Relaxed structures from a DFT study of these cases:
- the reaction O-H* + benzaldehyde → O-(benzaldehyde·H)* on amorphous HfO2 with 6.7 OH per nm²
- the reaction benzaldehyde → benzaldehyde* (bound by its C and its O) on amorphous HfO2 with 6.7 OH per nm²
- benzaldehyde adsorbed on amorphous HfO2 with 6.7 OH per nm²

They can include metastable forms and reference structures, such as a clean host or a free molecule. Learned potentials proposed many of the starting structures, and made any amorphous part.

A slab (C7H20Hf28O64), relaxed in r2SCAN+rVV10 with the first 49 atoms held:
119
Lattice="11.0452 0 0 -0.3012 10.8186 0 0 0 35" pbc="T T F"
H 3.936 6.808 6
O 4.146 7.474 6.655
H 0.503 1.544 7.021
H 2.618 3.776 7.006
O 1.034 0.885 7.479
O 1.971 3.436 7.627
H 6.892 8.544 7.691
O 1.544 9.102 7.87
O 9.528 8.735 8.066
Hf 3.057 7.979 8.209
H 4.377 10.627 8.22
O 2.018 6.307 8.3
O 4.565 9.685 8.312
O 6.901 8.256 8.61
Hf -0.088 9.996 8.558
O 10.165 4.413 8.75
Hf 2.333 1.742 8.914
O 4.261 1.958 8.916
Hf 1.026 4.792 8.981
H 6.879 6.044 8.958
O 9.872 0.572 9.287
O 6.962 5.309 9.578
O 7.57 2.533 9.751
Hf 8.725 8.243 9.782
O 1.72 0.124 9.932
Hf 5.617 9.168 10.042
O 1.548 3.061 10.13
Hf 8.717 4.309 10.109
O 3.958 7.954 10.117
Hf 5.618 2.347 10.356
O 9.403 6.454 10.39
O 10.53 9.066 10.431
O 5.564 0.263 10.567
Hf 8.797 1.012 10.78
O 7.66 9.826 10.836
O 0.983 5.385 10.872
O 5.046 4.194 10.951
O 6.887 7.56 10.973
O 9.74 2.813 11.216
Hf 6.206 5.764 11.69
O 1.466 8.172 11.661
Hf 0.732 10.249 11.7
Hf -0.152 6.857 11.828
Hf 0.517 3.438 11.92
O 7.726 4.499 11.956
O 4.279 2.08 12.061
O 6.846 1.814 12.203
Hf 3.387 7.977 12.179
O 5.192 9.052 12.168
O 9.977 0.159 12.239
O 0.988 1.483 12.343
O 4.174 6.112 12.329
O 2.794 10.165 12.545
Hf 5.185 0.302 12.641
O 10.295 5.036 12.595
Hf 4.027 4 12.769
O 9.399 8.091 12.798
Hf 7.373 8.716 12.768
O 2.085 3.881 13.165
O 6.732 6.89 13.475
O 6.686 10.465 13.548
Hf 7.482 3.122 13.593
O 5.776 4.255 13.607
O 0.45 9.894 13.721
O 0.394 6.864 13.916
Hf 10.78 1.057 13.976
O 8.849 1.712 14.202
O -0.081 3.15 14.234
O 3.018 8.106 14.246
O 4.398 0.165 14.512
Hf 10.23 5.145 14.58
Hf 10.151 8.586 14.745
Hf 2.238 10.074 14.743
O 8.287 4.679 14.818
H 5.81 4.848 14.928
O 7.94 8.753 14.869
O 3.207 5.211 15.018
O 1.562 1.225 15.072
O 6.539 1.885 15.091
Hf 7.942 0.168 15.236
Hf 1.855 3.313 15.154
O 3.898 2.87 15.281
Hf 7.428 6.692 15.377
Hf 1.923 6.802 15.375
O 9.649 10.503 15.359
O 9.463 6.825 15.62
O 0.749 5.042 15.823
O 5.897 5.275 15.86
O 0.987 8.61 15.863
Hf 4.905 1.306 16.065
O 6.124 10.637 16.665
O 3.086 10.667 16.701
H 7.443 3.096 16.8
Hf 4.174 4.663 16.784
H 6.007 9.703 16.915
O 8.7 1.53 17.013
O 6.667 7.584 17.006
O 2.346 3.577 17.246
O 2.962 6.448 17.174
C 8.357 2.687 17.251
H 2.458 10.727 17.425
O 5.035 2.782 17.61
H 1.661 4.164 17.591
H 6.05 7.081 17.559
H 7.64 5.139 17.807
H 3.173 6.905 17.991
C 9.114 3.604 18.088
C 8.601 4.894 18.254
H 10.732 2.256 18.51
O 4.889 5.489 18.51
H 5.174 2.737 18.557
C 10.342 3.256 18.662
H 5.59 5.103 19.038
C 9.312 5.846 18.966
H 8.922 6.852 19.056
C -0.005 4.203 19.392
C 10.533 5.496 19.532
H 0.948 3.946 19.84
H 0.057 6.236 20.081

A slab (C7H20Hf28O64), relaxed in r2SCAN+rVV10 with the first 49 atoms held:
119
Lattice="11.0452 0 0 -0.3012 10.8186 0 0 0 35" pbc="T T F"
H 3.936 6.808 6
O 4.146 7.474 6.655
H 0.503 1.544 7.021
H 2.618 3.776 7.006
O 1.034 0.885 7.479
O 1.971 3.436 7.627
H 6.892 8.544 7.691
O 1.544 9.102 7.87
O 9.528 8.735 8.066
Hf 3.057 7.979 8.209
H 4.377 10.627 8.22
O 2.018 6.307 8.3
O 4.565 9.685 8.312
O 6.901 8.256 8.61
Hf -0.088 9.996 8.558
O 10.165 4.413 8.75
Hf 2.333 1.742 8.914
O 4.261 1.958 8.916
Hf 1.026 4.792 8.981
H 6.879 6.044 8.958
O 9.872 0.572 9.287
O 6.962 5.309 9.578
O 7.57 2.533 9.751
Hf 8.725 8.243 9.782
O 1.72 0.124 9.932
Hf 5.617 9.168 10.042
O 1.548 3.061 10.13
Hf 8.717 4.309 10.109
O 3.958 7.954 10.117
Hf 5.618 2.347 10.356
O 9.403 6.454 10.39
O 10.53 9.066 10.431
O 5.564 0.263 10.567
Hf 8.797 1.012 10.78
O 7.66 9.826 10.836
O 0.983 5.385 10.872
O 5.046 4.194 10.951
O 6.887 7.56 10.973
O 9.74 2.813 11.216
Hf 6.206 5.764 11.69
O 1.466 8.172 11.661
Hf 0.732 10.249 11.7
Hf -0.152 6.857 11.828
Hf 0.517 3.438 11.92
O 7.726 4.499 11.956
O 4.279 2.08 12.061
O 6.846 1.814 12.203
Hf 3.387 7.977 12.179
O 5.192 9.052 12.168
O 9.972 0.158 12.244
O 0.985 1.483 12.345
O 4.172 6.112 12.329
O 2.789 10.163 12.545
Hf 5.188 0.306 12.644
O 10.301 5.036 12.598
Hf 4.024 4.001 12.763
O 9.402 8.089 12.797
Hf 7.377 8.714 12.759
O 2.084 3.873 13.169
O 6.73 6.893 13.473
O 6.689 10.459 13.532
Hf 7.476 3.114 13.613
O 5.769 4.247 13.607
O 0.446 9.897 13.724
O 0.392 6.866 13.921
Hf 10.78 1.057 13.977
O 8.851 1.704 14.222
O -0.084 3.15 14.245
O 3.017 8.107 14.247
O 4.385 0.183 14.506
Hf 10.226 5.147 14.582
Hf 10.155 8.586 14.749
Hf 2.24 10.077 14.742
O 8.281 4.692 14.802
H 5.805 4.852 14.921
O 7.948 8.76 14.861
O 3.206 5.204 15.021
O 1.549 1.227 15.09
O 6.528 1.863 15.063
Hf 7.935 0.145 15.226
Hf 1.858 3.319 15.163
O 3.888 2.861 15.317
Hf 7.423 6.688 15.369
Hf 1.928 6.801 15.378
O 9.656 10.509 15.39
O 9.459 6.828 15.625
O 0.747 5.047 15.828
O 5.895 5.286 15.847
O 0.985 8.609 15.868
Hf 4.924 1.302 16.076
O 6.106 10.594 16.635
O 3.097 10.65 16.695
Hf 4.189 4.658 16.79
H 5.991 9.655 16.869
O 8.487 1.499 17.026
O 6.636 7.603 16.979
O 2.966 6.449 17.176
O 2.343 3.601 17.258
H 7.772 3.89 17.442
H 2.495 10.672 17.442
H 10.422 1.225 17.527
H 6.017 7.09 17.521
C 9.526 1.87 17.56
O 5.049 2.789 17.608
H 1.677 4.223 17.581
C 8.644 4.131 18.042
H 3.194 6.918 17.982
C 9.648 3.163 18.207
H 5.538 2.795 18.431
H 8.074 6.165 18.438
O 4.929 5.518 18.487
C 8.819 5.39 18.59
C 10.804 3.458 18.935
H 0.533 2.705 19.037
H 5.645 5.148 19.006
C 9.979 5.681 19.308
C -0.079 4.718 19.492
H 10.117 6.676 19.716
H 0.819 4.955 20.049

A slab (C7H20Hf28O64), relaxed in r2SCAN+rVV10 with the first 49 atoms held:
119
Lattice="11.0452 0 0 -0.3012 10.8186 0 0 0 35" pbc="T T F"
H 3.936 6.808 6
O 4.146 7.474 6.655
H 0.503 1.544 7.021
H 2.618 3.776 7.006
O 1.034 0.885 7.479
O 1.971 3.436 7.627
H 6.892 8.544 7.691
O 1.544 9.102 7.87
O 9.528 8.735 8.066
Hf 3.057 7.979 8.209
H 4.377 10.627 8.22
O 2.018 6.307 8.3
O 4.565 9.685 8.312
O 6.901 8.256 8.61
Hf -0.088 9.996 8.558
O 10.165 4.413 8.75
Hf 2.333 1.742 8.914
O 4.261 1.958 8.916
Hf 1.026 4.792 8.981
H 6.879 6.044 8.958
O 9.872 0.572 9.287
O 6.962 5.309 9.578
O 7.57 2.533 9.751
Hf 8.725 8.243 9.782
O 1.72 0.124 9.932
Hf 5.617 9.168 10.042
O 1.548 3.061 10.13
Hf 8.717 4.309 10.109
O 3.958 7.954 10.117
Hf 5.618 2.347 10.356
O 9.403 6.454 10.39
O 10.53 9.066 10.431
O 5.564 0.263 10.567
Hf 8.797 1.012 10.78
O 7.66 9.826 10.836
O 0.983 5.385 10.872
O 5.046 4.194 10.951
O 6.887 7.56 10.973
O 9.74 2.813 11.216
Hf 6.206 5.764 11.69
O 1.466 8.172 11.661
Hf 0.732 10.249 11.7
Hf -0.152 6.857 11.828
Hf 0.517 3.438 11.92
O 7.726 4.499 11.956
O 4.279 2.08 12.061
O 6.846 1.814 12.203
Hf 3.387 7.977 12.179
O 5.192 9.052 12.168
O 9.964 0.167 12.257
O 0.987 1.481 12.341
O 4.176 6.115 12.333
O 2.797 10.176 12.543
Hf 5.152 0.3 12.633
O 10.295 5.041 12.596
Hf 7.379 8.697 12.747
Hf 4.031 3.995 12.779
O 9.405 8.092 12.79
O 2.085 3.901 13.154
O 6.738 6.886 13.467
O 6.689 10.461 13.496
Hf 7.49 3.129 13.605
O 5.787 4.251 13.6
O 0.455 9.905 13.727
O 0.391 6.874 13.922
Hf 10.789 1.064 13.988
O -0.069 3.158 14.22
O 3.011 8.119 14.247
O 8.861 1.725 14.26
O 4.418 0.171 14.52
Hf 10.229 5.152 14.582
Hf 10.156 8.593 14.743
O 8.291 4.696 14.814
O 7.938 8.76 14.84
Hf 2.25 10.092 14.755
H 5.809 4.875 14.902
O 3.203 5.227 15.018
Hf 7.907 0.134 15.149
O 1.568 1.231 15.074
O 6.576 1.878 15.107
Hf 1.867 3.334 15.144
O 3.895 2.861 15.205
Hf 7.427 6.7 15.381
Hf 1.926 6.81 15.381
O 9.626 10.512 15.368
O 9.469 6.839 15.629
O 0.745 5.045 15.831
O 5.89 5.321 15.821
O 0.984 8.634 15.872
Hf 4.919 1.362 16.07
O 3.126 10.685 16.703
O 6.181 10.673 16.664
Hf 4.207 4.712 16.8
H 6.062 9.742 16.931
O 6.674 7.623 16.987
O 2.388 3.594 17.226
O 2.922 6.466 17.188
H 2.598 10.633 17.503
O 5.053 2.845 17.568
H 1.744 4.211 17.591
H 6.085 7.108 17.566
H 1.18 1.559 17.857
H 3.166 6.929 17.993
H -0.194 10.143 18.04
C 0.128 1.47 18.094
C 10.569 0.223 18.21
H 5.739 2.971 18.245
H 10.853 3.601 18.161
C 10.41 2.615 18.259
O 4.946 5.611 18.438
C 9.209 0.117 18.504
C 9.048 2.519 18.558
H 8.443 9.958 18.579
C 8.449 1.26 18.684
H 8.872 4.684 18.651
C 8.294 3.747 18.772
H 7.395 1.192 18.921
H 5.683 5.198 18.904
O 7.114 3.8 19.084

A slab (C7H20Hf28O64), relaxed in r2SCAN+rVV10 with the first 49 atoms held:
119
Lattice="11.0452 0 0 -0.3012 10.8186 0 0 0 35" pbc="T T F"
H 3.936 6.808 6
O 4.146 7.474 6.655
H 0.503 1.544 7.021
H 2.618 3.776 7.006
O 1.034 0.885 7.479
O 1.971 3.436 7.627
H 6.892 8.544 7.691
O 1.544 9.102 7.87
O 9.528 8.735 8.066
Hf 3.057 7.979 8.209
H 4.377 10.627 8.22
O 2.018 6.307 8.3
O 4.565 9.685 8.312
O 6.901 8.256 8.61
Hf -0.088 9.996 8.558
O 10.165 4.413 8.75
Hf 2.333 1.742 8.914
O 4.261 1.958 8.916
Hf 1.026 4.792 8.981
H 6.879 6.044 8.958
O 9.872 0.572 9.287
O 6.962 5.309 9.578
O 7.57 2.533 9.751
Hf 8.725 8.243 9.782
O 1.72 0.124 9.932
Hf 5.617 9.168 10.042
O 1.548 3.061 10.13
Hf 8.717 4.309 10.109
O 3.958 7.954 10.117
Hf 5.618 2.347 10.356
O 9.403 6.454 10.39
O 10.53 9.066 10.431
O 5.564 0.263 10.567
Hf 8.797 1.012 10.78
O 7.66 9.826 10.836
O 0.983 5.385 10.872
O 5.046 4.194 10.951
O 6.887 7.56 10.973
O 9.74 2.813 11.216
Hf 6.206 5.764 11.69
O 1.466 8.172 11.661
Hf 0.732 10.249 11.7
Hf -0.152 6.857 11.828
Hf 0.517 3.438 11.92
O 7.726 4.499 11.956
O 4.279 2.08 12.061
O 6.846 1.814 12.203
Hf 3.387 7.977 12.179
O 5.192 9.052 12.168
O 9.964 0.167 12.257
O 0.987 1.481 12.341
O 4.176 6.114 12.333
O 2.797 10.176 12.542
Hf 5.152 0.3 12.632
O 10.295 5.041 12.596
Hf 7.379 8.697 12.747
Hf 4.031 3.995 12.78
O 9.405 8.092 12.79
O 2.084 3.902 13.154
O 6.738 6.886 13.467
O 6.689 10.462 13.495
Hf 7.49 3.129 13.605
O 5.788 4.252 13.6
O 0.455 9.904 13.727
O 0.391 6.873 13.922
Hf 10.789 1.065 13.988
O -0.069 3.158 14.22
O 3.012 8.119 14.246
O 8.861 1.725 14.261
O 4.419 0.168 14.519
Hf 10.23 5.152 14.582
Hf 10.156 8.593 14.743
O 8.291 4.696 14.814
O 7.938 8.76 14.84
Hf 2.251 10.092 14.756
H 5.809 4.876 14.902
O 3.204 5.227 15.018
Hf 7.907 0.133 15.149
O 1.568 1.23 15.074
O 6.575 1.878 15.106
Hf 1.867 3.333 15.143
O 3.894 2.859 15.2
Hf 7.428 6.699 15.381
Hf 1.927 6.81 15.38
O 9.626 10.511 15.368
O 9.469 6.839 15.628
O 0.746 5.045 15.832
O 5.89 5.321 15.821
O 0.985 8.634 15.872
Hf 4.918 1.363 16.068
O 3.125 10.686 16.702
O 6.179 10.673 16.664
Hf 4.207 4.713 16.8
H 6.06 9.743 16.931
O 6.675 7.623 16.988
O 2.39 3.594 17.224
O 2.924 6.468 17.187
H 2.594 10.638 17.5
O 5.054 2.846 17.565
H 1.742 4.209 17.585
H 6.087 7.108 17.567
H 1.19 1.571 17.886
H 3.167 6.932 17.992
H -0.186 10.152 18.024
C 0.136 1.479 18.112
C 10.576 0.23 18.204
H 5.741 2.971 18.241
H 10.861 3.608 18.213
C 10.416 2.621 18.29
O 4.945 5.611 18.44
C 9.213 0.119 18.484
H 8.447 9.959 18.54
C 9.052 2.521 18.574
C 8.451 1.259 18.674
H 8.875 4.684 18.698
C 8.295 3.745 18.796
H 7.395 1.188 18.9
H 5.681 5.196 18.906
O 7.11 3.794 19.091

A slab (C7H20Hf28O64), relaxed in r2SCAN+rVV10 with the first 49 atoms held:
119
Lattice="11.0452 0 0 -0.3012 10.8186 0 0 0 35" pbc="T T F"
H 3.936 6.808 6
O 4.146 7.474 6.655
H 0.503 1.544 7.021
H 2.618 3.776 7.006
O 1.034 0.885 7.479
O 1.971 3.436 7.627
H 6.892 8.544 7.691
O 1.544 9.102 7.87
O 9.528 8.735 8.066
Hf 3.057 7.979 8.209
H 4.377 10.627 8.22
O 2.018 6.307 8.3
O 4.565 9.685 8.312
O 6.901 8.256 8.61
Hf -0.088 9.996 8.558
O 10.165 4.413 8.75
Hf 2.333 1.742 8.914
O 4.261 1.958 8.916
Hf 1.026 4.792 8.981
H 6.879 6.044 8.958
O 9.872 0.572 9.287
O 6.962 5.309 9.578
O 7.57 2.533 9.751
Hf 8.725 8.243 9.782
O 1.72 0.124 9.932
Hf 5.617 9.168 10.042
O 1.548 3.061 10.13
Hf 8.717 4.309 10.109
O 3.958 7.954 10.117
Hf 5.618 2.347 10.356
O 9.403 6.454 10.39
O 10.53 9.066 10.431
O 5.564 0.263 10.567
Hf 8.797 1.012 10.78
O 7.66 9.826 10.836
O 0.983 5.385 10.872
O 5.046 4.194 10.951
O 6.887 7.56 10.973
O 9.74 2.813 11.216
Hf 6.206 5.764 11.69
O 1.466 8.172 11.661
Hf 0.732 10.249 11.7
Hf -0.152 6.857 11.828
Hf 0.517 3.438 11.92
O 7.726 4.499 11.956
O 4.279 2.08 12.061
O 6.846 1.814 12.203
Hf 3.387 7.977 12.179
O 5.192 9.052 12.168
O 9.982 0.159 12.237
O 0.992 1.486 12.344
O 4.174 6.112 12.332
O 2.794 10.167 12.546
Hf 5.186 0.301 12.643
O 10.293 5.037 12.594
Hf 4.029 3.994 12.771
O 9.4 8.094 12.798
Hf 7.374 8.716 12.768
O 2.085 3.898 13.167
O 6.737 6.889 13.475
O 6.69 10.464 13.546
Hf 7.478 3.123 13.595
O 5.775 4.262 13.612
O 0.451 9.893 13.722
O 0.392 6.863 13.912
Hf 10.78 1.057 13.975
O 8.849 1.714 14.197
O -0.08 3.15 14.229
O 3.016 8.107 14.244
O 4.403 0.156 14.514
Hf 10.227 5.141 14.579
Hf 10.15 8.588 14.745
Hf 2.24 10.076 14.743
O 8.284 4.679 14.823
H 5.797 4.87 14.934
O 7.94 8.751 14.871
O 3.207 5.219 15.043
O 1.557 1.224 15.075
O 6.538 1.883 15.083
Hf 7.941 0.173 15.235
Hf 1.855 3.311 15.152
O 3.889 2.864 15.256
Hf 7.435 6.691 15.376
Hf 1.916 6.801 15.361
O 9.647 10.504 15.356
O 9.468 6.824 15.617
O 0.746 5.042 15.82
O 5.887 5.298 15.865
O 0.987 8.608 15.866
Hf 4.903 1.314 16.064
O 6.122 10.643 16.663
O 3.081 10.678 16.703
H 7.414 3.089 16.832
Hf 4.175 4.667 16.798
H 6.006 9.71 16.914
O 8.701 1.542 16.998
O 6.688 7.596 17.014
O 2.345 3.58 17.242
O 2.956 6.476 17.184
C 8.341 2.689 17.262
H 2.437 10.785 17.409
O 5.034 2.789 17.577
H 1.651 4.162 17.579
H 6.115 7.046 17.564
H 7.558 5.097 17.944
H 2.999 7.027 17.965
C 9.095 3.602 18.104
C 8.548 4.87 18.331
H 10.759 2.284 18.436
H 5.341 2.939 18.475
C 10.347 3.267 18.634
O 4.975 5.261 18.565
C 9.256 5.813 19.059
H 4.716 5.938 19.189
H 8.843 6.803 19.201
C -0.007 4.204 19.382
C 10.5 5.476 19.581
H 0.961 3.954 19.801
H 0.014 6.21 20.15

A slab (C7H20Hf28O64), relaxed in r2SCAN+rVV10 with the first 49 atoms held:
119
Lattice="11.0452 0 0 -0.3012 10.8186 0 0 0 35" pbc="T T F"
H 3.936 6.808 6
O 4.146 7.474 6.655
H 0.503 1.544 7.021
H 2.618 3.776 7.006
O 1.034 0.885 7.479
O 1.971 3.436 7.627
H 6.892 8.544 7.691
O 1.544 9.102 7.87
O 9.528 8.735 8.066
Hf 3.057 7.979 8.209
H 4.377 10.627 8.22
O 2.018 6.307 8.3
O 4.565 9.685 8.312
O 6.901 8.256 8.61
Hf -0.088 9.996 8.558
O 10.165 4.413 8.75
Hf 2.333 1.742 8.914
O 4.261 1.958 8.916
Hf 1.026 4.792 8.981
H 6.879 6.044 8.958
O 9.872 0.572 9.287
O 6.962 5.309 9.578
O 7.57 2.533 9.751
Hf 8.725 8.243 9.782
O 1.72 0.124 9.932
Hf 5.617 9.168 10.042
O 1.548 3.061 10.13
Hf 8.717 4.309 10.109
O 3.958 7.954 10.117
Hf 5.618 2.347 10.356
O 9.403 6.454 10.39
O 10.53 9.066 10.431
O 5.564 0.263 10.567
Hf 8.797 1.012 10.78
O 7.66 9.826 10.836
O 0.983 5.385 10.872
O 5.046 4.194 10.951
O 6.887 7.56 10.973
O 9.74 2.813 11.216
Hf 6.206 5.764 11.69
O 1.466 8.172 11.661
Hf 0.732 10.249 11.7
Hf -0.152 6.857 11.828
Hf 0.517 3.438 11.92
O 7.726 4.499 11.956
O 4.279 2.08 12.061
O 6.846 1.814 12.203
Hf 3.387 7.977 12.179
O 5.192 9.052 12.168
O 9.955 0.164 12.264
O 0.978 1.478 12.339
O 4.174 6.112 12.329
O 2.803 10.177 12.549
Hf 5.151 0.3 12.642
O 10.297 5.034 12.593
Hf 7.388 8.701 12.735
Hf 4.019 4.006 12.755
O 9.411 8.09 12.783
O 2.09 3.856 13.173
O 6.741 6.883 13.459
O 6.69 10.458 13.481
Hf 7.467 3.115 13.622
O 5.755 4.224 13.624
O 0.452 9.905 13.724
O 0.391 6.864 13.912
Hf 10.789 1.07 13.994
O -0.069 3.157 14.242
O 3.016 8.11 14.238
O 8.859 1.738 14.256
O 4.422 0.196 14.539
Hf 10.226 5.146 14.577
Hf 10.163 8.598 14.747
O 8.278 4.695 14.806
O 7.952 8.761 14.819
Hf 2.251 10.089 14.751
H 5.789 4.899 14.905
O 3.202 5.201 15.014
Hf 7.92 0.125 15.135
O 1.567 1.229 15.076
O 6.564 1.83 15.145
Hf 1.876 3.327 15.184
O 3.888 2.834 15.372
Hf 7.427 6.716 15.364
Hf 1.92 6.808 15.367
O 9.636 10.519 15.386
O 9.465 6.837 15.616
O 0.747 5.048 15.828
O 5.875 5.367 15.814
O 0.982 8.614 15.853
Hf 4.917 1.298 16.156
O 6.285 10.525 16.662
O 3.105 10.603 16.673
Hf 4.197 4.738 16.8
H 6.235 9.552 16.83
O 6.623 7.698 16.926
H 7.523 3.628 17.015
H 9.994 3.519 17.139
O 2.945 6.496 17.162
O 2.38 3.622 17.287
O 5.259 3.02 17.519
H 6.029 7.2 17.51
H 2.59 10.558 17.482
H 1.716 4.204 17.676
C 8.004 3.081 17.816
C 9.392 3.004 17.882
H 3.168 6.972 17.966
H 6.014 0.439 18.412
O 5.251 1.037 18.517
O 4.917 5.651 18.47
C 5.723 2.418 18.66
C 7.231 2.426 18.771
H 0.049 2.205 18.922
C 10.013 2.276 18.889
H 5.668 5.285 18.942
H 5.235 2.815 19.559
C 7.854 1.717 19.799
C 9.239 1.637 19.853
H 7.254 1.213 20.549
H 9.715 1.071 20.644

A slab (C7H20Hf28O64), relaxed in r2SCAN+rVV10 with the first 49 atoms held:
119
Lattice="11.0452 0 0 -0.3012 10.8186 0 0 0 35" pbc="T T F"
H 3.936 6.808 6
O 4.146 7.474 6.655
H 0.503 1.544 7.021
H 2.618 3.776 7.006
O 1.034 0.885 7.479
O 1.971 3.436 7.627
H 6.892 8.544 7.691
O 1.544 9.102 7.87
O 9.528 8.735 8.066
Hf 3.057 7.979 8.209
H 4.377 10.627 8.22
O 2.018 6.307 8.3
O 4.565 9.685 8.312
O 6.901 8.256 8.61
Hf -0.088 9.996 8.558
O 10.165 4.413 8.75
Hf 2.333 1.742 8.914
O 4.261 1.958 8.916
Hf 1.026 4.792 8.981
H 6.879 6.044 8.958
O 9.872 0.572 9.287
O 6.962 5.309 9.578
O 7.57 2.533 9.751
Hf 8.725 8.243 9.782
O 1.72 0.124 9.932
Hf 5.617 9.168 10.042
O 1.548 3.061 10.13
Hf 8.717 4.309 10.109
O 3.958 7.954 10.117
Hf 5.618 2.347 10.356
O 9.403 6.454 10.39
O 10.53 9.066 10.431
O 5.564 0.263 10.567
Hf 8.797 1.012 10.78
O 7.66 9.826 10.836
O 0.983 5.385 10.872
O 5.046 4.194 10.951
O 6.887 7.56 10.973
O 9.74 2.813 11.216
Hf 6.206 5.764 11.69
O 1.466 8.172 11.661
Hf 0.732 10.249 11.7
Hf -0.152 6.857 11.828
Hf 0.517 3.438 11.92
O 7.726 4.499 11.956
O 4.279 2.08 12.061
O 6.846 1.814 12.203
Hf 3.387 7.977 12.179
O 5.192 9.052 12.168
O 9.931 0.16 12.277
O 0.972 1.475 12.328
O 4.182 6.112 12.337
O 2.766 10.153 12.533
Hf 5.187 0.298 12.645
O 10.298 5.041 12.588
Hf 4.03 3.994 12.77
O 9.412 8.077 12.8
Hf 7.39 8.751 12.766
O 2.087 3.874 13.161
O 6.742 6.932 13.491
Hf 7.469 3.083 13.644
O 5.779 4.232 13.616
O 6.642 10.446 13.559
O 0.403 9.911 13.729
O 0.378 6.87 13.929
Hf 10.78 1.086 13.955
O 10.954 3.153 14.189
O 3.02 8.107 14.24
O 8.849 1.666 14.309
O 4.324 0.248 14.471
Hf 10.216 5.132 14.569
Hf 2.228 10.073 14.725
O 8.274 4.676 14.8
Hf 10.19 8.527 14.757
H 5.799 4.842 14.928
O 8.051 8.844 14.867
O 3.215 5.212 15.016
O 1.54 1.24 15.059
O 6.522 1.85 15.125
Hf 1.859 3.319 15.157
Hf 7.873 0.147 15.33
O 3.873 2.877 15.298
Hf 7.413 6.663 15.368
Hf 1.943 6.787 15.378
O 9.449 6.801 15.621
O 9.806 10.56 15.574
O 0.742 5.034 15.804
O 5.888 5.289 15.848
O 0.998 8.595 15.843
Hf 4.861 1.293 16.092
O 5.932 10.55 16.574
O 3.055 10.622 16.659
Hf 4.183 4.661 16.805
H 10.631 1.309 16.87
O 6.64 7.639 16.934
H 5.88 9.625 16.872
C 10.027 0.388 16.966
O 8.725 0.608 17.176
O 2.338 3.58 17.248
O 2.942 6.445 17.178
H 2.479 10.492 17.419
H 6.066 7.133 17.532
O 5.025 2.792 17.605
H 1.669 4.155 17.638
H 8.856 8.756 17.717
C 10.378 10.263 17.935
H 3.11 6.908 18.003
C 9.807 9.017 18.175
H 5.655 2.807 18.327
H 1.221 0.801 18.418
O 4.919 5.537 18.478
C 0.507 10.627 18.583
H 5.603 5.171 19.041
C 10.447 8.114 19.012
H 10.012 7.136 19.18
C 1.14 9.727 19.437
C 0.597 8.462 19.634
H 2.051 10.013 19.951
H 1.093 7.756 20.291

A slab (C7H20Hf28O64), relaxed in r2SCAN+rVV10 with the first 49 atoms held:
119
Lattice="11.0452 0 0 -0.3012 10.8186 0 0 0 35" pbc="T T F"
H 3.936 6.808 6
O 4.146 7.474 6.655
H 0.503 1.544 7.021
H 2.618 3.776 7.006
O 1.034 0.885 7.479
O 1.971 3.436 7.627
H 6.892 8.544 7.691
O 1.544 9.102 7.87
O 9.528 8.735 8.066
Hf 3.057 7.979 8.209
H 4.377 10.627 8.22
O 2.018 6.307 8.3
O 4.565 9.685 8.312
O 6.901 8.256 8.61
Hf -0.088 9.996 8.558
O 10.165 4.413 8.75
Hf 2.333 1.742 8.914
O 4.261 1.958 8.916
Hf 1.026 4.792 8.981
H 6.879 6.044 8.958
O 9.872 0.572 9.287
O 6.962 5.309 9.578
O 7.57 2.533 9.751
Hf 8.725 8.243 9.782
O 1.72 0.124 9.932
Hf 5.617 9.168 10.042
O 1.548 3.061 10.13
Hf 8.717 4.309 10.109
O 3.958 7.954 10.117
Hf 5.618 2.347 10.356
O 9.403 6.454 10.39
O 10.53 9.066 10.431
O 5.564 0.263 10.567
Hf 8.797 1.012 10.78
O 7.66 9.826 10.836
O 0.983 5.385 10.872
O 5.046 4.194 10.951
O 6.887 7.56 10.973
O 9.74 2.813 11.216
Hf 6.206 5.764 11.69
O 1.466 8.172 11.661
Hf 0.732 10.249 11.7
Hf -0.152 6.857 11.828
Hf 0.517 3.438 11.92
O 7.726 4.499 11.956
O 4.279 2.08 12.061
O 6.846 1.814 12.203
Hf 3.387 7.977 12.179
O 5.192 9.052 12.168
O 9.964 0.165 12.262
O 0.983 1.483 12.341
O 4.173 6.116 12.327
O 2.797 10.174 12.548
Hf 5.166 0.301 12.63
O 10.302 5.042 12.609
Hf 4.012 4 12.738
O 9.416 8.101 12.781
Hf 7.388 8.69 12.751
O 2.082 3.867 13.164
O 6.78 6.868 13.477
O 6.687 10.457 13.491
Hf 7.483 3.14 13.616
O 5.762 4.248 13.562
O 0.456 9.911 13.733
O 0.394 6.881 13.928
Hf 10.795 1.071 13.994
O 8.862 1.731 14.239
O 3.01 8.105 14.244
O -0.074 3.162 14.251
O 4.422 0.171 14.52
Hf 10.197 5.167 14.597
Hf 10.152 8.605 14.743
O 8.269 4.684 14.823
H 5.731 4.954 14.778
O 7.971 8.79 14.829
Hf 2.252 10.085 14.755
O 3.168 5.196 15.016
Hf 7.918 0.146 15.133
O 1.583 1.236 15.073
O 6.567 1.897 15.101
Hf 1.85 3.339 15.168
O 3.912 2.88 15.325
Hf 7.367 6.744 15.442
Hf 1.917 6.811 15.385
O 9.639 10.539 15.402
O 9.435 6.867 15.606
O 5.799 5.369 15.715
O 0.724 5.069 15.843
O 0.999 8.62 15.878
Hf 4.944 1.299 16.088
O 6.194 8.015 16.563
Hf 4.208 4.627 16.741
O 3.121 10.655 16.704
O 6.227 10.691 16.669
H 6.089 9.705 16.776
H 5.51 7.547 17.058
O 3.055 6.432 17.192
O 2.334 3.631 17.26
H 2.513 10.718 17.445
O 4.962 2.739 17.638
H 1.661 4.241 17.581
H 6.932 4.144 17.69
O 7.595 6.02 17.691
H 3.163 6.939 18
H 7.499 6.834 18.206
C 6.708 5.016 18.32
O 5.398 5.386 18.281
H 5.322 2.772 18.527
H 9.146 4.128 19.031
C 7.22 4.771 19.723
C 8.52 4.297 19.901
H 5.402 5.351 20.678
C 6.412 4.991 20.833
C 9.006 4.051 21.176
H 10.016 3.679 21.307
C 6.902 4.749 22.112
C 8.197 4.279 22.285
H 6.27 4.926 22.974
H 8.577 4.087 23.282
